Relaxed structures: PtGe on GaP(001)

The contact is strained to fit the semiconductor's face, in one or more orientations, and the learned potential PET-MAD chose the terminations. DFT then relaxed each cell, with the semiconductor's middle held.

A periodic cell with two interfaces (Ga37Ge30P32Pt38), relaxed in r2SCAN:
137
Lattice="3.8537 3.8537 0 -7.7075 7.7075 0 3.6442 -3.8147 42.5294" pbc="T T T"
P 0 1.927 0.681
P -3.854 5.781 0.681
P 0 5.781 0.681
P -3.854 9.634 0.681
Ga -1.927 1.927 2.044
Ga 1.927 1.927 2.044
Ga -5.781 5.781 2.044
Ga -1.927 5.781 2.044
P -1.927 3.854 3.406
P 1.927 3.854 3.406
P -5.781 7.707 3.406
P -1.927 7.707 3.406
Ga 0 0 4.769
Ga -3.854 3.854 4.769
Ga 0 3.854 4.769
Ga -3.854 7.707 4.769
P -3.824 5.771 6.079
P -3.875 9.646 6.088
P -0.005 1.918 6.189
P 0.033 5.779 6.184
Ga -5.769 5.791 7.368
Ga 1.958 1.907 7.527
Ga -1.937 5.784 7.494
Ga -1.911 1.906 7.64
P -2.086 7.774 8.737
P -5.589 7.632 8.791
P 2.011 3.759 9.001
P -1.979 3.921 8.958
Ga -4.063 4.216 10.017
Ga 4.094 3.524 10.084
Ga -3.803 7.755 10.458
Ga 1.263 2.864 11.115
Ga -1.312 4.852 11.074
Pt 3.53 2.032 12.018
Pt -3.539 5.689 11.958
Pt -1.374 7.306 12.157
Pt 1.252 0.51 12.264
Pt -0.865 2.722 12.46
Pt 0.753 5 12.454
Ge -5.733 5.908 13.105
Ge -3.048 3.506 13.351
Ge 2.918 4.2 13.368
Ge -2.665 6.415 14.242
Ge 2.544 1.258 14.314
Ge -0.075 3.87 14.52
Pt -2.866 8.743 15.21
Pt 0.267 1.552 15.402
Pt -0.345 6.192 15.376
Pt 2.202 3.488 15.742
Pt -2.344 4.325 15.741
Pt -4.745 6.741 15.711
Ge 0.705 -0.603 16.743
Ge -1.899 2.029 16.742
Ge -0.888 8.233 16.733
Ge 1.114 2.404 17.739
Ge -3.769 7.84 17.702
Ge -1.19 5.234 17.758
Pt -3.563 5.476 18.707
Pt 3.485 2.298 18.825
Pt 1.013 4.765 18.812
Pt 1.594 0.338 19.09
Pt -0.958 2.88 19.115
Pt -1.631 7.395 19.093
Ge -3.203 3.247 20.125
Ge -5.71 5.841 20.142
Ge 3.107 4.389 20.209
Ge -2.719 6.247 21.079
Ge 2.675 1.406 21.166
Ge 0.174 3.974 21.159
Pt 0.3 1.617 22.194
Pt -2.801 8.565 22.211
Pt -0.4 6.155 22.277
Pt 2.88 -0.963 22.417
Pt -2.209 4.116 22.366
Pt 2.254 3.497 22.669
Ge 0.741 -0.563 23.556
Ge -1.873 1.997 23.584
Ge -4.523 4.451 23.579
Ge 3.976 0.058 24.528
Ge -1.26 5.124 24.522
Ge 1.038 2.319 24.573
Pt 3.413 2.364 25.581
Pt 1.039 4.687 25.598
Pt -3.572 5.454 25.644
Pt 1.708 0.237 25.871
Pt -1.065 2.934 25.934
Pt -1.571 7.262 25.898
Ge 5.643 1.786 26.811
Ge -0.632 0.625 26.985
Ge 0.551 6.879 27.099
Ge 2.705 1.477 27.938
Ge 0.158 4.012 27.916
Ge -2.452 6.217 28.051
Pt 2.898 -0.912 28.732
Pt 0.381 1.677 28.994
Pt -2.102 4.01 29.047
Pt 5.01 0.828 29.084
Pt 2.301 3.611 29.186
Pt -0.234 6.035 29.498
Ga 0.808 -0.61 30.109
Ga -4.307 4.611 30.253
Ga 3.567 0.09 31.002
Pt -1.659 2.02 30.956
Ga 0.069 3.825 30.96
Pt 1.795 1.91 31.416
P -0.293 5.873 32.086
P 3.638 -1.896 32.292
P 3.776 2.788 32.273
P -0.21 1.143 32.505
Ga -2.131 5.784 33.572
Ga 1.573 5.829 33.567
Ga 1.735 -1.843 33.666
Ga 1.596 1.937 33.881
P 5.561 0.027 34.964
P -2.123 3.877 34.972
P 1.656 3.94 35.044
P 1.779 0.002 35.133
Ga 3.713 0.033 36.431
Ga -0.252 3.889 36.411
Ga 3.629 3.895 36.401
Ga -0.21 7.748 36.354
P 3.644 -1.888 37.761
P -0.209 1.966 37.761
P 3.644 1.966 37.761
P -0.209 5.82 37.761
Ga 1.717 1.966 39.123
Ga 5.571 1.966 39.123
Ga -2.136 5.82 39.123
Ga 1.717 5.82 39.123
P 1.717 0.039 40.486
P 5.571 0.039 40.486
P -2.136 3.893 40.486
P 1.717 3.893 40.486
Ga 3.644 0.039 41.848
Ga -0.209 3.893 41.848
Ga 3.644 3.893 41.848
Ga -0.21 7.746 41.848

A periodic cell with two interfaces (Ga53Ge32P48Pt40), relaxed in r2SCAN:
173
Lattice="7.7075 0 0 0 11.5612 0 3.7569 4.0906 36.6739" pbc="T T T"
P 3.854 1.927 0.681
P 7.707 1.927 0.681
P 3.854 5.781 0.681
P 7.707 5.781 0.681
P 3.854 9.634 0.681
P 7.707 9.634 0.681
Ga 1.927 1.927 2.044
Ga 5.781 1.927 2.044
Ga 1.927 5.781 2.044
Ga 5.781 5.781 2.044
Ga 1.927 9.634 2.044
Ga 5.781 9.634 2.044
P 1.927 3.854 3.406
P 5.781 3.854 3.406
P 1.927 7.707 3.406
P 5.781 7.707 3.406
P 1.927 11.561 3.406
P 5.781 11.561 3.406
Ga 3.854 3.854 4.769
Ga 7.707 3.854 4.769
Ga 3.854 7.707 4.769
Ga 7.707 7.707 4.769
Ga 3.854 11.561 4.769
Ga 7.707 11.561 4.769
P 3.853 1.918 6.091
P 7.71 1.918 6.09
P 3.846 5.788 6.114
P 7.716 5.788 6.113
P 3.844 9.647 6.192
P 7.717 9.648 6.193
Ga 1.928 1.926 7.431
Ga 5.782 1.924 7.423
Ga 1.927 5.805 7.492
Ga 5.781 5.803 7.452
Ga 5.779 9.61 7.575
Ga 1.927 9.653 7.63
P 5.782 3.837 8.735
P 1.928 3.827 8.778
P 1.926 7.666 8.949
P 5.78 7.656 8.917
P 5.779 11.635 8.908
P 1.931 11.697 8.959
Ga 3.873 3.879 10.111
Ga 7.691 3.877 10.111
Ga 3.866 7.196 10.265
Ga 7.693 7.198 10.267
Ga 3.93 12.164 10.264
Ga 7.636 12.154 10.253
Pt 3.884 5.414 12.018
Pt 7.695 5.414 12.018
Pt 4.24 2.304 12.13
Pt 7.297 2.289 12.107
Ga 1.917 1.519 12.312
Ge 1.928 8.99 12.443
Pt 3.452 10.961 12.369
Pt 8.106 10.958 12.368
Pt 4.193 8.208 12.54
Pt 7.373 8.209 12.543
Ge 5.781 10.117 12.937
Ge 5.79 4.267 12.958
Ge 1.936 4.486 13.127
Ge 3.908 6.469 14.302
Ge 7.65 6.468 14.301
Ge 3.93 12.389 14.318
Ge 7.655 12.398 14.319
Pt 5.794 2.544 14.746
Pt 1.951 2.602 14.768
Pt 5.778 8.342 14.94
Pt 1.927 8.26 14.955
Pt 1.933 11.283 15.525
Pt 5.792 11.207 15.566
Pt 1.934 5.404 15.664
Pt 5.788 5.445 15.7
Ge 3.9 3.671 16.143
Ge 7.69 3.67 16.14
Ge 3.823 9.422 16.096
Ge 7.742 9.42 16.095
Ge 1.953 13.024 17.223
Ge 5.802 13.023 17.225
Ge 1.922 7.249 17.306
Ge 5.778 7.304 17.285
Pt 3.854 11.161 17.882
Pt 7.71 11.155 17.883
Pt 3.869 5.4 17.985
Pt 7.724 5.404 17.985
Pt 3.88 2.489 18.472
Pt 7.731 2.485 18.467
Pt 3.841 8.289 18.561
Pt 7.699 8.29 18.56
Ge 5.798 4.397 19.214
Ge 9.65 4.393 19.213
Ge 5.779 10.13 19.179
Ge 9.637 10.134 19.176
Ge 3.874 12.262 20.259
Ge 7.731 12.26 20.258
Ge 3.844 6.575 20.359
Ge 7.7 6.577 20.361
Pt 5.793 2.49 20.744
Pt 9.644 2.491 20.748
Pt 5.759 8.357 20.925
Pt 9.613 8.353 20.913
Pt 5.778 11.148 21.584
Pt 9.633 11.142 21.583
Pt 5.787 5.448 21.665
Pt 9.642 5.447 21.668
Ge 3.868 3.635 22.04
Ge 7.718 3.633 22.04
Ge 3.803 9.523 22.307
Ge 7.656 9.526 22.307
Ge 5.683 7.369 23.3
Ge 9.536 7.37 23.297
Ge 5.878 12.938 23.261
Ge 9.731 12.937 23.261
Pt 3.898 5.495 23.945
Pt 7.748 5.494 23.944
Pt 2.587 10.665 24.335
Pt 6.439 10.663 24.336
Pt 3.921 14.193 24.321
Pt 7.776 14.192 24.321
Ga 5.831 4.169 24.716
Ga 9.684 4.172 24.715
Pt 3.706 8.105 24.776
Pt 7.564 8.106 24.775
Ga 4.505 11.82 25.388
Ga 8.357 11.819 25.388
P 3.798 6.286 26.202
P 7.653 6.286 26.202
P 3.426 9.737 26.368
P 7.28 9.736 26.369
P 3.968 13.636 26.663
P 7.822 13.636 26.663
Ga 5.712 6.06 27.628
Ga 9.566 6.06 27.629
Ga 5.445 9.865 27.813
Ga 9.3 9.866 27.813
Ga 5.862 13.724 27.956
Ga 9.716 13.723 27.956
P 5.775 4.182 29.14
P 9.628 4.181 29.14
P 5.597 7.917 29.133
P 9.45 7.917 29.132
P 5.68 11.761 29.225
P 9.534 11.761 29.226
Ga 3.829 4.12 30.523
Ga 7.682 4.119 30.523
Ga 3.689 7.934 30.528
Ga 7.542 7.935 30.528
Ga 3.757 11.783 30.573
Ga 7.61 11.783 30.573
P 3.757 6.017 31.905
P 7.611 6.017 31.905
P 3.757 9.871 31.905
P 7.611 9.871 31.905
P 3.757 13.725 31.905
P 7.611 13.725 31.905
Ga 5.684 6.017 33.268
Ga 9.537 6.017 33.268
Ga 5.684 9.871 33.268
Ga 9.537 9.871 33.268
Ga 5.684 13.725 33.268
Ga 9.537 13.725 33.268
P 5.684 4.091 34.63
P 9.537 4.091 34.63
P 5.684 7.944 34.63
P 9.537 7.944 34.63
P 5.684 11.798 34.63
P 9.537 11.798 34.63
Ga 3.757 4.091 35.993
Ga 7.611 4.091 35.993
Ga 3.757 7.944 35.993
Ga 7.611 7.944 35.993
Ga 3.757 11.798 35.993
Ga 7.611 11.798 35.993

A periodic cell with two interfaces (Ga48Ge40P51Pt48), relaxed in r2SCAN:
187
Lattice="7.7075 0 0 0 11.5612 0 -1.7075 2.1271 38.7685" pbc="T T T"
P 0 1.927 0.681
P 3.854 1.927 0.681
P 0 5.781 0.681
P 3.854 5.781 0.681
P 0 9.634 0.681
P 3.854 9.634 0.681
Ga 1.927 1.927 2.044
Ga 5.781 1.927 2.044
Ga 1.927 5.781 2.044
Ga 5.781 5.781 2.044
Ga 1.927 9.634 2.044
Ga 5.781 9.634 2.044
P 1.927 3.854 3.406
P 5.781 3.854 3.406
P 1.927 7.707 3.406
P 5.781 7.707 3.406
P 1.927 11.561 3.406
P 5.781 11.561 3.406
Ga 0 3.854 4.769
Ga 3.854 3.854 4.769
Ga 0 7.708 4.769
Ga 3.854 7.708 4.769
Ga 0 11.561 4.769
Ga 3.854 11.561 4.769
P 0.014 1.931 6.123
P 3.844 1.931 6.123
P 0.031 5.803 6.134
P 3.827 5.803 6.134
P 0.029 9.607 6.14
P 3.828 9.606 6.14
Ga 5.783 5.882 7.44
Ga 1.93 1.932 7.507
Ga 5.784 1.943 7.458
Ga 5.783 9.515 7.454
Ga 1.931 5.795 7.563
Ga 1.93 9.596 7.575
P 5.786 3.97 8.707
P 5.782 11.47 8.675
P 1.934 3.842 8.905
P 1.931 11.577 8.891
P 1.93 7.678 9.029
P 5.782 7.678 8.998
Ga -0.086 11.575 10.11
Ga 3.947 11.579 10.115
Ga -0.077 3.909 10.155
Ga 3.946 3.909 10.159
Ga -0.004 7.87 10.406
Ga 3.864 7.871 10.408
P 4.642 1.936 11.271
P 6.942 1.935 11.265
P -0.001 9.843 11.707
P 3.877 9.847 11.706
P 0.017 5.182 12.173
P 3.87 5.184 12.176
Pt 0.031 7.428 12.941
Pt 3.846 7.426 12.944
Pt 1.94 9.809 13.041
Pt 1.946 4.18 13.136
Pt 5.793 9.76 13.079
Pt 5.801 4.255 13.215
Pt -0.032 1.986 13.432
Pt 3.918 1.985 13.441
Ge 1.941 12.176 13.826
Ge 5.799 12.097 13.946
Ge 1.933 6.473 14.183
Ge 5.788 6.553 14.187
Ge 0.006 9.394 14.841
Ge 3.831 9.399 14.848
Ge 0.012 3.709 15.113
Ge 3.801 3.71 15.118
Pt 1.894 10.716 15.909
Pt 5.753 10.666 15.973
Pt 5.75 4.956 16.146
Pt -0.013 7.154 16.067
Pt 3.839 7.156 16.075
Pt -0.019 1.337 16.151
Pt 3.805 1.338 16.156
Pt 1.897 4.971 16.177
Ge 1.894 2.542 17.135
Ge 5.753 2.541 17.109
Ge 1.914 8.38 17.052
Ge 5.77 8.35 17.078
Ge 3.817 11.156 17.848
Ge -0.034 5.465 17.94
Ge 3.832 5.466 17.943
Ge -0.035 11.159 17.851
Pt 1.89 9.96 18.934
Pt 5.747 9.965 18.943
Pt -0.037 1.969 19.012
Pt 3.823 1.972 19.007
Pt 1.904 4.198 18.989
Pt 5.755 4.187 18.978
Pt -0.041 7.779 19.023
Pt 3.819 7.783 19.026
Ge 1.898 6.561 20.047
Ge 1.901 12.29 20.017
Ge 5.747 12.285 20.025
Ge 5.747 6.552 20.055
Ge -0.007 3.637 20.829
Ge 3.846 3.631 20.832
Ge 0.011 9.449 20.855
Ge 3.867 9.438 20.859
Pt 0.017 1.301 21.923
Pt 1.925 4.881 21.865
Pt 5.778 4.872 21.868
Pt -0.001 7.097 21.917
Pt 3.851 7.074 21.941
Pt 1.955 10.671 21.891
Pt 5.793 10.667 21.905
Pt 3.867 1.3 21.954
Ge 1.952 2.533 22.982
Ge 5.774 2.514 22.966
Ge 1.936 8.335 22.988
Ge 5.775 8.314 22.978
Ge 0.041 5.418 23.725
Ge 3.844 5.392 23.784
Ge 0.016 11.209 23.778
Ge 3.861 11.287 23.839
Pt 5.836 4.218 24.73
Pt -0.021 1.95 24.775
Pt 1.92 4.186 24.824
Pt 0.014 7.756 24.764
Pt 3.854 7.762 24.8
Pt 5.797 9.996 24.807
Pt 1.947 10.01 24.851
Pt 3.807 2.004 25.069
Ge 1.913 6.516 25.913
Ge 5.762 6.537 25.9
Ge 1.852 12.345 26.023
Ge 5.724 12.333 25.996
Ge -0.097 3.687 26.581
Ge 0.054 9.467 26.569
Ge 3.875 9.474 26.606
Ge 3.498 3.375 27.054
Pt 5.486 4.745 27.57
Pt -0.084 7.17 27.641
Pt -0.185 12.962 27.62
Pt 3.759 7.094 27.683
Pt 5.829 10.54 27.742
Pt 1.668 4.886 27.759
Pt 1.972 10.667 27.834
P 5.791 8.337 28.662
P 2.005 8.412 28.702
P 6.227 2.968 28.917
Ga 3.759 5.02 29.338
Ga 4.095 11.458 29.305
Pt 2.636 2.797 29.51
Ga 0.262 11.471 29.557
Ga 0.387 4.08 29.811
Ga 0.101 7.814 30.09
Ga 3.959 8.034 30.194
P 4.701 2.062 30.299
P 0.52 1.955 31.063
P 0.181 5.877 31.339
P 0.117 9.837 31.273
P 3.986 10.059 31.301
P 4.043 6.058 31.391
Ga 6.101 2.108 32.416
Ga 2.064 9.847 32.608
Ga 5.916 9.857 32.635
Ga 2.095 5.985 32.666
Ga 5.995 5.97 32.691
Ga 1.926 2.115 32.779
P 2.146 4.054 34
P 6 4.054 34
P 2.146 7.908 34
P 6 7.908 34
P 2.146 11.761 34
P 6 11.761 34
Ga 0.219 4.054 35.362
Ga 4.073 4.054 35.362
Ga 0.219 7.908 35.362
Ga 4.073 7.908 35.362
Ga 0.219 11.761 35.362
Ga 4.073 11.761 35.362
P 0.219 2.127 36.725
P 4.073 2.127 36.725
P 0.219 5.981 36.725
P 4.073 5.981 36.725
P 0.219 9.835 36.725
P 4.073 9.835 36.725
Ga 2.146 2.127 38.087
Ga 6 2.127 38.087
Ga 2.146 5.981 38.087
Ga 6 5.981 38.087
Ga 2.146 9.835 38.087
Ga 6 9.835 38.087

A periodic cell with two interfaces (Ga40Ge30P40Pt33), relaxed in r2SCAN:
143
Lattice="3.8537 7.7075 0 -7.7075 3.8537 0 1.8149 1.7618 36.4056" pbc="T T T"
P 0 1.927 0.681
P -3.854 5.781 0.681
P 0 5.781 0.681
P -3.854 9.634 0.681
P 0 9.634 0.681
Ga -1.927 1.927 2.044
Ga -5.781 5.781 2.044
Ga -1.927 5.781 2.044
Ga 1.927 5.781 2.044
Ga -1.927 9.634 2.044
P -5.781 3.854 3.406
P -1.927 3.854 3.406
P 1.927 3.854 3.406
P -1.927 7.707 3.406
P 1.927 7.707 3.406
Ga -3.854 3.854 4.769
Ga 0 3.854 4.769
Ga -3.854 7.707 4.769
Ga 0 7.707 4.769
Ga 3.854 7.707 4.769
P -0.033 1.916 6.13
P -3.852 5.777 6.148
P 0.019 5.788 6.113
P -3.905 9.641 6.136
P 0 9.632 6.131
Ga -1.964 9.627 7.435
Ga -1.945 1.962 7.529
Ga -1.881 5.74 7.469
Ga -5.821 5.813 7.473
Ga 1.89 5.799 7.543
P -5.709 3.812 8.847
P -1.939 7.701 8.842
P 1.841 3.841 8.868
P -1.837 3.892 8.899
P 1.846 7.743 8.927
Ga -3.922 7.257 10.054
Ga 3.831 7.936 10.195
Ga -3.733 4.045 10.312
Ga -0.088 8.202 10.337
Ga 0.034 3.667 10.433
Pt -2.174 9.802 10.684
Pt 0 1.739 12.143
Ge -2.34 2.61 12.096
Ge 0.151 5.564 12.147
Pt -4.171 5.837 12.092
Ge -3.848 8.609 12.196
Ge -5.738 3.893 12.354
Pt -1.517 7.56 12.417
Pt 1.347 7.811 12.414
Ge 1.799 2.939 13.771
Pt 2.128 5.504 13.84
Ge -2.313 5.777 13.903
Pt -0.528 3.909 14.024
Ge 3.351 7.759 14.017
Pt -3.629 3.66 14.062
Ge -0.153 8.802 14.127
Pt -2.46 9.828 14.12
Pt -4.432 5.951 15.716
Ge -4.099 8.506 15.736
Pt 0.249 1.709 15.795
Ge -2.067 2.695 15.794
Ge 0.128 5.606 15.761
Pt -1.803 7.425 15.755
Pt 1.365 7.799 15.818
Ge -1.791 11.464 15.851
Pt -3.594 3.65 17.529
Ge 1.809 2.988 17.566
Pt -0.479 3.97 17.586
Pt 2.175 5.587 17.59
Ge -2.355 5.818 17.564
Ge 3.41 7.78 17.605
Ge -0.137 8.734 17.61
Pt -2.425 9.75 17.562
Pt -4.425 5.849 19.343
Ge -1.821 11.421 19.323
Pt 0.148 1.724 19.432
Ge -2.131 2.739 19.387
Ge 0.162 5.606 19.396
Pt -1.745 7.446 19.352
Pt 1.358 7.807 19.405
Ge -4.043 8.466 19.356
Pt -2.462 9.776 21.037
Ge -2.433 5.748 21.107
Ge 1.896 2.971 21.235
Pt -3.708 3.594 21.224
Pt 2.31 5.504 21.242
Ge 3.511 7.756 21.203
Ge -0.14 8.706 21.211
Pt -0.406 4.087 21.268
Pt -1.84 7.57 22.672
Pt 1.617 7.777 22.781
Ge 1.802 10.296 22.753
Pt 0.394 1.802 22.916
Ge 0.077 5.883 22.951
Ge -1.785 11.324 22.952
Pt -4.32 5.815 23.146
Ge -4.119 8.462 23.254
Pt -0.894 4.092 24.324
Ge -2.365 5.999 24.59
Pt -2.185 9.595 24.627
Pt 1.885 5.63 24.71
Ge -5.945 5.73 24.985
Pt 2.042 9.303 25.046
P -2.116 7.74 26.119
P -2.098 11.358 26.129
P 1.807 3.855 26.201
P 1.72 7.409 26.184
P -1.921 3.415 26.324
Ga -0.186 7.536 27.503
Ga 3.682 7.513 27.518
Ga -0.149 11.408 27.47
Ga -3.963 7.575 27.556
Ga -0.049 3.697 27.666
P -3.966 5.613 28.875
P -0.14 5.651 28.941
P 3.764 9.427 28.931
P -3.97 9.476 28.934
P -0.122 9.477 28.868
Ga -5.876 5.604 30.274
Ga -2.062 5.613 30.279
Ga 1.806 5.625 30.279
Ga -2.028 9.474 30.268
Ga 1.807 9.469 30.256
P -2.039 3.689 31.637
P 1.815 3.689 31.637
P -2.039 7.542 31.637
P 1.815 7.542 31.637
P -2.039 11.396 31.637
Ga -0.112 3.689 32.999
Ga -3.966 7.542 32.999
Ga -0.112 7.542 32.999
Ga 3.742 7.542 32.999
Ga -0.112 11.396 32.999
P -3.966 5.616 34.362
P -0.112 5.616 34.362
P -3.966 9.469 34.362
P -0.112 9.469 34.362
P 3.742 9.469 34.362
Ga -5.893 5.616 35.724
Ga -2.039 5.616 35.724
Ga 1.815 5.616 35.724
Ga -2.039 9.469 35.724
Ga 1.815 9.469 35.724
